Relaxed surfaces of ZrCu2As2 (P-3m1)

Miller indices refer to the conventional cell with roughly a = 3.9 Å, c = 6.4 Å. A slab's termination, or an adsorbate's site, needn't be the most stable one. Unless it was free, the lattice is the bulk crystal's, which may come from another functional.

A (0001) slab (4 As, 4 Cu and 2 Zr atoms), relaxed in RPBE:
10
Lattice="4.013 0 0 -2.0065 3.4754 0 0 0 26.0001" pbc="T T F"
As 2.006 1.158 8.033
Cu 0 2.317 8.079
Zr 0 0 9.807
As 0 2.317 11.377
Cu 2.006 1.158 12.088
Cu 0 2.317 13.912
As 2.006 1.158 14.623
Zr 0 0 16.193
Cu 2.006 1.158 17.921
As 0 2.317 17.967

A (0001) slab with H added as an adsorbate (12 As, 12 Cu, 1 H and 6 Zr atoms), relaxed in RPBE with the first 21 atoms held:
31
Lattice="0 6.9507 0 -6.0195 3.4754 0 0 0 26.0001" pbc="T T F"
As -2.006 1.158 6.783
Cu -4.013 2.317 6.829
Cu 0 2.317 6.829
As -4.013 4.634 6.783
As 0 4.634 6.783
Cu -2.006 5.792 6.829
Zr 0 0 8.557
Zr -2.006 3.475 8.557
Zr -4.013 6.951 8.557
As -4.013 2.317 10.127
As 0 2.317 10.127
As -2.006 5.792 10.127
Cu -2.006 1.158 10.838
Cu -4.013 4.634 10.838
Cu 0 4.634 10.838
Cu -4.013 2.317 12.662
Cu 0 2.317 12.662
Cu -2.006 5.792 12.662
As -2.006 1.158 13.373
As -4.013 4.634 13.373
As 0 4.634 13.373
Zr -2.063 3.508 14.917
Zr 0 6.885 14.917
Zr -3.956 6.983 14.917
Cu -1.999 1.163 16.512
Cu -4.021 4.638 16.512
Cu 0 4.625 16.512
As -4.013 2.317 16.766
As 0 2.317 16.837
As -2.006 5.792 16.766
H 0 2.317 18.371

A (0001) slab with H added as an adsorbate (12 As, 12 Cu, 1 H and 6 Zr atoms), relaxed in RPBE with the first 21 atoms held:
31
Lattice="0 6.9507 0 -6.0195 3.4754 0 0 0 26.0001" pbc="T T F"
As -2.006 1.158 6.783
Cu -4.013 2.317 6.829
Cu 0 2.317 6.829
As -4.013 4.634 6.783
As 0 4.634 6.783
Cu -2.006 5.792 6.829
Zr 0 0 8.557
Zr -2.006 3.475 8.557
Zr -4.013 6.951 8.557
As -4.013 2.317 10.127
As 0 2.317 10.127
As -2.006 5.792 10.127
Cu -2.006 1.158 10.838
Cu -4.013 4.634 10.838
Cu 0 4.634 10.838
Cu -4.013 2.317 12.662
Cu 0 2.317 12.662
Cu -2.006 5.792 12.662
As -2.006 1.158 13.373
As -4.013 4.634 13.373
As 0 4.634 13.373
Zr -5.977 3.5 14.98
Zr -2.049 3.5 14.98
Zr -4.013 6.902 14.98
As -4.013 2.358 16.63
As -5.984 5.772 16.63
As -2.042 5.772 16.63
Cu -2.006 1.158 16.733
Cu 0 4.634 16.733
Cu -4.013 4.634 17.333
H -4.013 4.634 18.858

A (0001) slab with H added as an adsorbate (12 As, 12 Cu, 1 H and 6 Zr atoms), relaxed in RPBE with the first 21 atoms held:
31
Lattice="0 6.9507 0 -6.0195 3.4754 0 0 0 26.0001" pbc="T T F"
As -2.006 1.158 6.783
Cu -4.013 2.317 6.829
Cu 0 2.317 6.829
As -4.013 4.634 6.783
As 0 4.634 6.783
Cu -2.006 5.792 6.829
Zr 0 0 8.557
Zr -2.006 3.475 8.557
Zr -4.013 6.951 8.557
As -4.013 2.317 10.127
As 0 2.317 10.127
As -2.006 5.792 10.127
Cu -2.006 1.158 10.838
Cu -4.013 4.634 10.838
Cu 0 4.634 10.838
Cu -4.013 2.317 12.662
Cu 0 2.317 12.662
Cu -2.006 5.792 12.662
As -2.006 1.158 13.373
As -4.013 4.634 13.373
As 0 4.634 13.373
Zr -1.986 3.445 14.932
Zr -5.982 3.473 14.932
Zr -4.128 7.017 14.923
Cu -3.989 4.647 16.629
Cu -2.006 8.082 16.629
As -4.006 2.322 16.704
As -0.001 2.308 16.704
As -1.966 5.769 16.766
Cu -5.971 8.081 16.951
H -1.099 5.268 18.106

A (0001) slab with CO added as an adsorbate (12 As, 1 C, 12 Cu, 1 O and 6 Zr atoms), relaxed in RPBE with the first 21 atoms held:
32
Lattice="0 6.9507 0 -6.0195 3.4754 0 0 0 26.0001" pbc="T T F"
As -2.006 1.158 6.783
Cu -4.013 2.317 6.829
Cu 0 2.317 6.829
As -4.013 4.634 6.783
As 0 4.634 6.783
Cu -2.006 5.792 6.829
Zr 0 0 8.557
Zr -2.006 3.475 8.557
Zr -4.013 6.951 8.557
As -4.013 2.317 10.127
As 0 2.317 10.127
As -2.006 5.792 10.127
Cu -2.006 1.158 10.838
Cu -4.013 4.634 10.838
Cu 0 4.634 10.838
Cu -4.013 2.317 12.662
Cu 0 2.317 12.662
Cu -2.006 5.792 12.662
As -2.006 1.158 13.373
As -4.013 4.634 13.373
As 0 4.634 13.373
Zr -5.968 3.505 14.963
Zr -2.058 3.505 14.963
Zr -4.013 6.891 14.963
As -4.013 2.356 16.634
As -5.985 5.772 16.633
As -2.041 5.772 16.634
Cu -2.006 1.158 16.702
Cu 0 4.634 16.702
Cu -4.013 4.633 17.495
C -4.015 4.638 19.362
O -4.019 4.645 20.511

A (0001) slab (12 As, 12 Cu and 6 Zr atoms), relaxed in RPBE with the first 21 atoms held:
30
Lattice="0 6.9507 0 -6.0195 3.4754 0 0 0 26.0001" pbc="T T F"
As -2.006 1.158 6.783
Cu -4.013 2.317 6.829
Cu 0 2.317 6.829
As -4.013 4.634 6.783
As 0 4.634 6.783
Cu -2.006 5.792 6.829
Zr 0 0 8.557
Zr -2.006 3.475 8.557
Zr -4.013 6.951 8.557
As -4.013 2.317 10.127
As 0 2.317 10.127
As -2.006 5.792 10.127
Cu -2.006 1.158 10.838
Cu -4.013 4.634 10.838
Cu 0 4.634 10.838
Cu -4.013 2.317 12.662
Cu 0 2.317 12.662
Cu -2.006 5.792 12.662
As -2.006 1.158 13.373
As -4.013 4.634 13.373
As 0 4.634 13.373
Zr -2.006 3.475 14.942
Zr -4.013 6.951 14.942
Zr -0.001 6.95 14.942
Cu -2.006 1.158 16.684
As -4.013 2.317 16.722
As 0 2.317 16.721
Cu -4.013 4.633 16.679
Cu 0 4.634 16.684
As -2.007 5.792 16.722
